Relaxed point defects in Ti3GaC2 (P63/mmc)

Each is one defect in a periodic cell, named by the atoms that it adds and removes. Nearby atoms may have rearranged, and its site needn't be the most stable one. Unless it was free, the lattice is the bulk crystal's, which may come from another functional.

One interstitial C atom (C37Ga18Ti54), relaxed in r2SCAN with the lattice free:
109
Lattice="4.6245 8.0099 0 4.6245 -8.0099 0 0 0 -18.2474" pbc="T T T"
Ti 3.088 -5.349 -18.245
Ti 1.543 -2.673 -18.245
Ti 4.626 -2.677 -18.244
Ti 6.167 -0.008 -18.244
Ti 4.622 2.66 -18.245
Ti 3.084 5.333 -18.244
C 4.627 -4.459 -16.96
C 3.083 -1.785 -16.96
C 6.167 -1.787 -16.951
C 1.543 0.883 -16.979
C 4.623 0.883 -16.96
C 7.711 0.883 -16.96
C 3.083 3.551 -16.96
C 6.167 3.553 -16.96
C 4.627 6.225 -16.96
Ti 4.629 -6.239 -15.896
Ti 3.084 -3.567 -15.888
Ti 6.167 -3.572 -15.892
Ti 1.543 -0.894 -15.896
Ti 4.622 -0.895 -15.892
Ti 7.713 -0.895 -15.892
Ti 3.081 1.771 -15.896
Ti 6.167 1.773 -15.888
Ti 4.626 4.443 -15.888
Ga 4.62 -2.681 -13.694
Ga 0.01 -0.002 -13.694
Ga 3.076 -0.002 -13.694
Ga 6.167 -0.001 -13.694
Ga 1.543 2.653 -13.694
Ga 4.627 2.663 -13.694
Ga 7.708 2.663 -13.694
Ga 3.09 5.329 -13.694
Ga 6.167 5.331 -13.694
Ti 4.629 -6.239 -11.493
Ti 3.084 -3.567 -11.501
Ti 6.167 -3.572 -11.497
Ti 1.543 -0.894 -11.493
Ti 4.622 -0.895 -11.497
Ti 7.713 -0.895 -11.497
Ti 3.081 1.771 -11.493
Ti 6.167 1.773 -11.501
Ti 4.626 4.443 -11.501
C 4.627 -4.459 -10.429
C 3.083 -1.785 -10.429
C 6.167 -1.787 -10.438
C 1.543 0.883 -10.41
C 4.623 0.883 -10.429
C 7.711 0.883 -10.429
C 3.083 3.551 -10.429
C 6.167 3.553 -10.429
C 4.627 6.225 -10.429
Ti 3.088 -5.349 -9.144
Ti 1.543 -2.673 -9.144
Ti 4.626 -2.677 -9.145
Ti 0.008 -0.004 -9.118
Ti 3.078 -0.004 -9.118
Ti 6.167 -0.008 -9.145
Ti 1.543 2.655 -9.118
Ti 4.622 2.66 -9.144
Ti 3.084 5.333 -9.145
C 3.083 -3.568 -7.86
C 6.167 -3.567 -7.851
C 4.626 -0.898 -7.851
C 7.708 -0.898 -7.851
C 6.167 1.774 -7.86
C 4.627 4.442 -7.86
C 4.621 -6.234 -7.817
C 1.543 -0.903 -7.817
C 3.089 1.775 -7.817
Ti 4.613 -4.443 -6.785
Ti 3.09 -1.805 -6.785
Ti 6.167 -1.787 -6.784
Ti 4.644 0.887 -6.785
Ti 7.69 0.887 -6.785
Ti 3.097 3.566 -6.785
Ti 6.167 3.553 -6.786
Ti 4.62 6.205 -6.785
Ti 1.543 0.883 -6.643
Ga 6.167 -5.081 -4.571
Ga 4.61 -2.686 -4.571
Ga 3.315 -0.141 -4.571
Ga 9.019 -0.141 -4.571
Ga 6.167 0.011 -4.571
C 1.543 0.883 -4.571
Ga 4.666 2.686 -4.571
Ga 7.669 2.686 -4.571
Ga 3.1 5.323 -4.571
Ga 6.167 5.286 -4.571
Ti 1.543 0.883 -2.499
Ti 4.613 -4.443 -2.357
Ti 3.09 -1.805 -2.357
Ti 6.167 -1.787 -2.357
Ti 4.644 0.887 -2.357
Ti 7.69 0.887 -2.357
Ti 3.097 3.566 -2.357
Ti 6.167 3.553 -2.355
Ti 4.62 6.205 -2.357
C 4.621 -6.234 -1.324
C 3.083 -3.568 -1.282
C 6.167 -3.567 -1.29
C 1.543 -0.903 -1.324
C 4.626 -0.898 -1.29
C 7.708 -0.898 -1.29
C 3.089 1.775 -1.324
C 6.167 1.774 -1.282
C 4.627 4.442 -1.282
Ti 0.008 -0.004 -0.024
Ti 3.078 -0.004 -0.024
Ti 1.543 2.655 -0.024
